Relaxed structures: Ti(0001) on Ti2N(111) (anti-rutile structure)

The metal film is strained to fit the substrate, and the learned potential PET-MAD placed it. DFT then relaxed the substrate's upper half and the film's two nearest planes, with the rest of the film rigid.

The strained film alone (56 Ti atoms), relaxed in r2SCAN+rVV10:
56
Lattice="5.7764 0 0 -1.0442 16.6705 0 0 0 27.6224" pbc="T T F"
Ti 5.214 6.444 14.728
Ti 2.505 16.003 14.715
Ti 5.033 1.629 15.047
Ti 2.195 1.619 15.141
Ti 0.719 4.049 15.116
Ti 3.772 4.078 15.052
Ti 0.878 8.789 15.07
Ti -0.449 11.229 15.07
Ti 2.398 11.164 15.059
Ti 1.117 13.601 15.068
Ti 3.849 13.578 15.114
Ti 2.299 6.39 15.175
Ti 3.815 8.747 15.151
Ti -0.374 15.943 15.176
Ti 3.881 5.782 17.248
Ti 3.696 0.955 17.313
Ti 2.292 3.431 17.274
Ti 0.811 5.747 17.305
Ti -0.459 8.091 17.318
Ti 0.995 10.5 17.318
Ti 3.92 10.523 17.288
Ti -0.36 12.969 17.274
Ti 1.211 15.313 17.256
Ti 3.908 15.279 17.288
Ti 0.745 1.021 17.358
Ti 5.138 3.31 17.373
Ti 2.368 8.156 17.355
Ti 2.493 12.835 17.379
Ti 2.082 1.555 19.782
Ti 4.97 1.555 19.782
Ti 0.695 3.936 19.782
Ti 3.583 3.936 19.782
Ti 2.196 6.318 19.782
Ti 5.084 6.318 19.782
Ti 0.809 8.699 19.782
Ti 3.697 8.699 19.782
Ti -0.578 11.081 19.782
Ti 2.31 11.081 19.782
Ti 0.923 13.462 19.782
Ti 3.812 13.462 19.782
Ti -0.464 15.844 19.782
Ti 2.425 15.844 19.782
Ti 0.619 0.761 22.095
Ti 3.507 0.761 22.095
Ti 2.12 3.142 22.095
Ti 5.008 3.142 22.095
Ti 0.733 5.524 22.095
Ti 3.621 5.524 22.095
Ti 2.234 7.905 22.095
Ti 5.122 7.905 22.095
Ti 0.847 10.287 22.095
Ti 3.735 10.287 22.095
Ti -0.54 12.668 22.095
Ti 2.348 12.668 22.095
Ti 0.961 15.05 22.095
Ti 3.85 15.05 22.095

The substrate's slab alone (24 N and 48 Ti atoms), relaxed in r2SCAN+rVV10:
72
Lattice="5.7764 0 0 -1.0442 16.6705 0 0 0 27.6224" pbc="T T F"
N 1.325 1.003 5.5
N 2.903 6.56 5.5
N 4.48 12.117 5.5
Ti 2.951 2.21 5.558
Ti 4.528 7.767 5.558
Ti 0.329 13.324 5.558
Ti 0.097 2.614 5.78
Ti 4.093 4.924 5.756
Ti 1.674 8.171 5.78
Ti -0.106 10.481 5.756
Ti 3.251 13.728 5.78
Ti 1.471 16.038 5.756
Ti 1.266 5.348 5.913
Ti 2.843 10.905 5.913
Ti 4.42 16.462 5.913
N 4.2 3.179 6.795
N 0.001 8.736 6.795
N 1.578 14.293 6.795
Ti 1.386 1.049 7.737
Ti 2.963 6.606 7.737
Ti 4.54 12.163 7.737
Ti 4.272 1.461 7.94
Ti 2.549 3.717 7.915
N 1.295 5.35 7.95
Ti 0.073 7.018 7.94
Ti 4.126 9.274 7.915
N 2.872 10.907 7.95
Ti 1.65 12.575 7.94
Ti -0.073 14.831 7.915
N 4.45 16.464 7.95
Ti 5.421 4.132 8.15
Ti 1.222 9.689 8.15
Ti 2.799 15.246 8.15
N 2.622 1.981 9.091
N 4.199 7.538 9.091
N 0 13.095 9.091
Ti 1.422 5.349 10.008
Ti 2.999 10.905 10.008
Ti 4.577 16.462 10.008
Ti 0.918 2.488 10.159
N -0.259 4.174 10.229
Ti 2.495 8.045 10.159
N 1.319 9.73 10.229
Ti 4.073 13.601 10.159
N 2.896 15.287 10.229
Ti 2.734 0.312 10.333
Ti 4.312 5.869 10.333
Ti 0.113 11.425 10.333
Ti 3.797 3.015 10.402
Ti -0.402 8.572 10.402
Ti 1.176 14.128 10.402
N 0.916 0.871 11.376
N 2.494 6.428 11.376
N 4.071 11.985 11.376
Ti 4.879 1.288 12.312
Ti -0.188 4.096 12.278
Ti 0.68 6.845 12.312
Ti 1.39 9.653 12.278
Ti 2.257 12.402 12.312
Ti 2.967 15.21 12.278
Ti 2.891 4.781 12.496
Ti 4.468 10.338 12.496
Ti 0.269 15.895 12.496
Ti 2.164 1.947 12.594
N 3.877 3.029 12.611
Ti 3.742 7.504 12.594
N -0.322 8.586 12.611
Ti -0.457 13.061 12.594
N 1.256 14.143 12.611
N 3.144 0.238 12.673
N 4.721 5.795 12.673
N 0.522 11.352 12.673

The strained film alone (56 Ti atoms), relaxed in r2SCAN+rVV10:
56
Lattice="5.7764 0 0 -1.0442 16.6705 0 0 0 27.6224" pbc="T T F"
Ti 1.909 1.723 14.844
Ti 4.798 1.723 14.844
Ti 0.522 4.105 14.844
Ti 3.411 4.105 14.844
Ti 2.024 6.486 14.844
Ti 4.912 6.486 14.844
Ti 0.637 8.868 14.844
Ti 3.525 8.868 14.844
Ti 2.138 11.249 14.844
Ti 5.026 11.249 14.844
Ti 0.751 13.631 14.844
Ti 3.639 13.631 14.844
Ti -0.636 16.012 14.844
Ti 2.252 16.012 14.844
Ti 0.534 1.049 17.088
Ti 3.423 1.049 17.088
Ti 2.036 3.431 17.088
Ti 4.924 3.431 17.088
Ti 0.649 5.812 17.088
Ti 3.537 5.812 17.088
Ti 2.15 8.194 17.088
Ti 5.038 8.194 17.088
Ti 0.763 10.575 17.088
Ti 3.651 10.575 17.088
Ti -0.624 12.957 17.088
Ti 2.264 12.957 17.088
Ti 0.877 15.338 17.088
Ti 3.765 15.338 17.088
Ti 1.86 1.633 19.551
Ti 4.748 1.633 19.551
Ti 0.473 4.015 19.551
Ti 3.361 4.015 19.551
Ti 1.974 6.396 19.551
Ti 4.862 6.396 19.551
Ti 0.587 8.778 19.551
Ti 3.475 8.778 19.551
Ti 2.088 11.159 19.551
Ti 4.977 11.159 19.551
Ti 0.701 13.541 19.551
Ti 3.59 13.541 19.551
Ti -0.686 15.922 19.551
Ti 2.203 15.922 19.551
Ti 0.397 0.839 21.864
Ti 3.285 0.839 21.864
Ti 1.898 3.221 21.864
Ti 4.786 3.221 21.864
Ti 0.511 5.602 21.864
Ti 3.399 5.602 21.864
Ti 2.012 7.984 21.864
Ti 4.9 7.984 21.864
Ti 0.625 10.365 21.864
Ti 3.513 10.365 21.864
Ti -0.762 12.747 21.864
Ti 2.126 12.747 21.864
Ti 0.739 15.129 21.864
Ti 3.628 15.129 21.864
